Relaxed crystal structures

Y2NiPbP (P63/mmc), relaxed in r2SCAN:
{"group": "P6_3/mmc", "cell": {"a": 3.905, "c": 16.764}, "sites": [["Y", "4f", "1/3", "2/3", 0.6401], ["Ni", "2b", 0, 0, 0.25], ["Pb", "2a", 0, 0, 0], ["P", "2c", "1/3", "2/3", 0.25]]}

Zr2PTe2 (R-3m), relaxed in r2SCAN:
{"group": "R-3m", "cell": {"a": 3.851, "c": 30.417}, "sites": [["P", "3a", 0, 0, 0], ["Zr", "6c", 0, 0, 0.3809], ["Te", "6c", 0, 0, 0.2242]]}

NaRhP (P4/nmm), no spin, relaxed in r2SCAN:
{"group": "P4/nmm", "origin": 2, "cell": {"a": 3.936, "c": 6.784}, "sites": [["Rh", "2a", 0.75, 0.25, 0], ["Na", "2c", 0.25, 0.25, 0.6458], ["P", "2c", 0.25, 0.25, 0.194]]}

KRe2P2 (I4/mmm), relaxed in r2SCAN:
{"group": "I4/mmm", "cell": {"a": 3.792, "c": 14.329}, "sites": [["K", "2a", 0, 0, 0], ["Re", "4d", 0, 0.5, 0.25], ["P", "4e", 0, 0, 0.356]]}

Na3Ru4P4 (I4/mmm), relaxed in r2SCAN:
{"group": "I4/mmm", "cell": {"a": 4.043, "c": 22.203}, "sites": [["Na", "2a", 0, 0, 0], ["Na", "4e", 0, 0, 0.2916], ["Ru", "8g", 0, 0.5, 0.1041], ["P", "4e", 0, 0, 0.4465], ["P", "4e", 0, 0, 0.1561]]}

K3Ru4P4 (I4/mmm), relaxed in r2SCAN:
{"group": "I4/mmm", "cell": {"a": 4.023, "c": 33.168}, "sites": [["K", "2a", 0, 0, 0], ["K", "4e", 0, 0, 0.3184], ["Ru", "8g", 0, 0.5, 0.095], ["P", "4e", 0, 0, 0.4386], ["P", "4e", 0, 0, 0.1294]]}
